Relaxed structures: Fm-3m LaS(100) on P6/mmm TaB2(10-11)

7 cells of LaS(100) on 9 of TaB2(10-11), with [013] along [1-210]; the film is strained by +0.4% and −2.4% in the plane and +0.5% along its normal. The learned potential PET-MAD placed the film on the substrate, for up to three pairs of terminations. DFT then relaxed up to 6 Å on each side of the interface, with the rest of the substrate held and the rest of the film rigid, and the same atoms of each slab alone.

The interface (108 B, 28 La, 28 S and 54 Ta atoms), relaxed in r2SCAN+rVV10:
218
Lattice="-9.2459 0 0 1.541 -12.757 0 0 0 36" pbc="T T F"
B -7.703 -10.919 6.541
B -4.621 -10.919 6.541
B -1.539 -10.919 6.541
B -6.162 -6.666 6.541
B -3.08 -6.666 6.541
B 0.002 -6.666 6.541
B -7.703 -2.414 6.541
B -4.621 -2.414 6.541
B -1.539 -2.414 6.541
B -6.163 -10.266 6.816
B -3.081 -10.266 6.816
B 0.001 -10.266 6.816
B -7.704 -6.013 6.816
B -4.622 -6.013 6.816
B -1.54 -6.013 6.816
B -6.163 -1.761 6.816
B -3.081 -1.761 6.816
B 0.001 -1.761 6.816
Ta -6.163 -12.699 6.947
Ta -3.081 -12.699 6.947
Ta 0.001 -12.699 6.947
Ta -7.704 -8.447 6.947
Ta -4.622 -8.447 6.947
Ta -1.54 -8.447 6.947
Ta -6.163 -4.194 6.947
Ta -3.081 -4.194 6.947
Ta 0.001 -4.194 6.947
B -6.163 -9.17 8.582
B -3.081 -9.17 8.582
B 0.001 -9.17 8.582
B -7.704 -4.918 8.582
B -4.622 -4.918 8.582
B -1.54 -4.918 8.582
B -6.163 -0.666 8.582
B -3.081 -0.666 8.582
B 0.001 -0.666 8.582
Ta -7.703 -10.986 8.938
Ta -4.622 -10.986 8.938
Ta -1.539 -10.986 8.938
Ta -6.162 -6.734 8.938
Ta -3.08 -6.734 8.938
Ta 0.001 -6.734 8.938
Ta -7.703 -2.481 8.938
Ta -4.622 -2.481 8.938
Ta -1.54 -2.481 8.938
B -7.705 -8.58 9.261
B -4.623 -8.58 9.261
B -1.541 -8.58 9.261
B -6.164 -4.327 9.261
B -3.082 -4.327 9.261
B 0 -4.327 9.261
B -7.705 -0.075 9.261
B -4.623 -0.075 9.261
B -1.541 -0.075 9.261
B -6.164 -11.684 10.653
B -3.082 -11.684 10.653
B 0 -11.684 10.653
B -7.705 -7.432 10.653
B -4.623 -7.432 10.653
B -1.541 -7.432 10.653
B -6.164 -3.18 10.653
B -3.082 -3.18 10.653
B 0 -3.18 10.653
Ta -6.163 -9.275 10.995
Ta -3.082 -9.275 10.995
Ta 0 -9.275 10.995
Ta -7.705 -5.023 10.995
Ta -4.623 -5.023 10.995
Ta -1.541 -5.023 10.995
Ta -6.163 -0.771 10.995
Ta -3.082 -0.771 10.995
Ta 0 -0.771 10.995
B -7.705 -11.125 11.344
B -4.623 -11.125 11.344
B -1.541 -11.125 11.344
B -6.164 -6.873 11.344
B -3.082 -6.873 11.344
B 0 -6.873 11.344
B -7.705 -2.62 11.344
B -4.623 -2.62 11.344
B -1.541 -2.62 11.344
B -7.705 -10.008 12.729
B -4.623 -10.008 12.729
B -1.541 -10.008 12.729
B -6.164 -5.756 12.729
B -3.082 -5.756 12.729
B 0 -5.756 12.729
B -7.705 -1.504 12.729
B -4.623 -1.504 12.729
B -1.541 -1.504 12.729
Ta -6.161 -11.853 13.057
Ta -0.001 -11.856 13.066
Ta -3.077 -11.85 13.062
Ta -7.705 -7.602 13.057
Ta -4.618 -7.598 13.064
Ta -1.539 -7.602 13.066
Ta -0.001 -3.351 13.062
Ta -6.159 -3.346 13.058
Ta -3.077 -3.348 13.063
B -6.165 -9.445 13.418
B -3.087 -9.447 13.427
B -0.006 -9.447 13.425
B -7.711 -5.193 13.417
B -4.624 -5.193 13.423
B -1.546 -5.198 13.426
B -6.163 -0.94 13.419
B -3.088 -0.946 13.428
B -0.007 -0.941 13.421
B -7.709 -12.555 14.816
B -4.618 -12.559 14.815
B -1.546 -12.559 14.827
B -6.162 -8.302 14.819
B -3.083 -8.31 14.828
B -0.003 -8.303 14.82
B -4.619 -4.057 14.818
B -1.545 -4.051 14.823
B -7.706 -4.048 14.815
Ta -7.706 -10.152 15.133
Ta -6.169 -5.904 15.128
Ta -7.712 -1.647 15.117
Ta -4.618 -10.158 15.155
Ta -1.538 -10.153 15.154
Ta -3.073 -5.896 15.16
Ta 0.002 -5.901 15.154
Ta -1.541 -1.652 15.157
Ta -4.612 -1.648 15.167
B -6.165 -11.961 15.465
B -3.079 -11.977 15.504
B -0.01 -11.976 15.493
B -7.71 -7.711 15.472
B -4.62 -7.72 15.493
B -1.543 -7.725 15.502
B -6.162 -3.459 15.472
B -3.078 -3.475 15.506
B -0.009 -3.465 15.481
B 0.004 -10.85 17.036
Ta -7.705 -12.665 17.098
Ta -4.653 -12.681 17.09
Ta -1.534 -12.691 17.14
B -6.162 -10.851 17.104
Ta -6.174 -8.415 17.099
Ta -3.096 -8.435 17.125
Ta 0.006 -8.431 17.115
B -7.701 -6.595 17.097
B -4.613 -6.596 17.133
B -1.534 -6.597 17.062
Ta -4.656 -4.182 17.099
Ta -1.523 -4.186 17.136
Ta -7.702 -4.149 17.091
B -6.156 -2.342 17.109
B -3.081 -2.349 17.113
B 0.005 -2.342 17.053
B -3.081 -10.857 17.178
B -7.698 -1.73 17.524
B -4.63 -10.255 17.622
B -1.521 -10.264 17.585
B -7.702 -10.243 17.556
B -6.159 -5.994 17.557
B -3.068 -6 17.6
B 0.011 -6.01 17.607
B -1.524 -1.773 17.608
B -4.623 -1.748 17.632
La 0.138 -10.692 19.95
La -1.633 -6.956 19.959
La -3.4 -3.271 19.997
La -8.925 -1.651 19.99
La -7.142 -5.302 20.125
La -3.596 -12.462 20.158
La -5.321 -8.882 20.258
S -6.369 -11.612 20.664
S -2.589 -9.735 20.7
S -8.147 -7.987 20.677
S -4.382 -6.103 20.679
S -0.689 -4.297 20.68
S -6.161 -2.482 20.664
S -2.409 -0.605 20.691
S -3.633 -12.491 23.357
S 0.115 -10.67 23.377
S -5.393 -8.848 23.371
S -1.649 -7.018 23.37
S -7.162 -5.204 23.361
S -3.415 -3.371 23.363
S -8.92 -1.561 23.364
La -6.388 -11.593 23.495
La -2.629 -9.748 23.517
La -8.152 -7.943 23.505
La -4.397 -6.105 23.501
La -0.669 -4.288 23.51
La -6.168 -2.472 23.487
La -2.419 -0.638 23.516
La -3.631 -12.491 26.414
S -6.385 -11.578 26.405
La 0.112 -10.669 26.414
S -2.643 -9.756 26.405
La -5.392 -8.846 26.414
S -8.146 -7.933 26.405
La -1.649 -7.024 26.414
S -4.404 -6.111 26.405
La -7.153 -5.201 26.414
S -0.662 -4.289 26.405
La -3.41 -3.379 26.414
S -6.165 -2.466 26.405
La -8.914 -1.556 26.414
S -2.423 -0.644 26.405
La -6.384 -11.581 29.223
La -2.642 -9.758 29.223
La -8.145 -7.936 29.223
La -4.403 -6.113 29.223
La -0.66 -4.291 29.223
La -6.164 -2.468 29.223
La -2.421 -0.646 29.223
S -3.632 -12.491 29.475
S 0.11 -10.668 29.475
S -5.393 -8.846 29.475
S -1.651 -7.023 29.475
S -7.155 -5.201 29.475
S -3.412 -3.378 29.475
S -8.916 -1.556 29.475

The strained slab of Fm-3m LaS(100) alone (28 La and 28 S atoms), relaxed in r2SCAN+rVV10:
56
Lattice="-9.2459 0 0 1.541 -12.757 0 0 0 22.4" pbc="T T F"
S -6.36 -11.586 6.669
S -2.617 -9.764 6.669
S -8.121 -7.941 6.67
S -4.378 -6.119 6.669
S -0.636 -4.296 6.669
S -6.14 -2.474 6.669
S -2.397 -0.652 6.669
La -3.608 -12.497 6.926
La 0.134 -10.675 6.926
La -5.369 -8.852 6.926
La -1.627 -7.03 6.926
La -7.13 -5.208 6.926
La -3.388 -3.385 6.926
La -8.891 -1.563 6.926
La -6.36 -11.586 9.697
La -2.618 -9.764 9.697
La -8.121 -7.941 9.697
La -4.379 -6.119 9.697
La -0.636 -4.297 9.697
La -6.14 -2.474 9.697
La -2.398 -0.652 9.697
S -3.608 -12.498 9.755
S 0.135 -10.675 9.755
S -5.369 -8.853 9.755
S -1.627 -7.031 9.755
S -7.13 -5.208 9.755
S -3.388 -3.386 9.755
S -8.892 -1.563 9.755
La -3.606 -12.499 12.665
S -6.361 -11.587 12.657
La 0.136 -10.677 12.665
S -2.619 -9.764 12.657
La -5.367 -8.854 12.665
S -8.122 -7.942 12.657
La -1.625 -7.032 12.665
S -4.38 -6.119 12.657
La -7.129 -5.21 12.665
S -0.637 -4.297 12.657
La -3.386 -3.387 12.665
S -6.141 -2.475 12.657
La -8.89 -1.565 12.665
S -2.399 -0.652 12.657
La -6.36 -11.589 15.474
La -2.617 -9.766 15.474
La -8.121 -7.944 15.474
La -4.378 -6.122 15.474
La -0.636 -4.299 15.474
La -6.14 -2.477 15.474
La -2.397 -0.654 15.474
S -3.608 -12.499 15.726
S 0.134 -10.676 15.726
S -5.369 -8.854 15.726
S -1.627 -7.032 15.726
S -7.13 -5.209 15.726
S -3.388 -3.387 15.726
S -8.891 -1.564 15.726
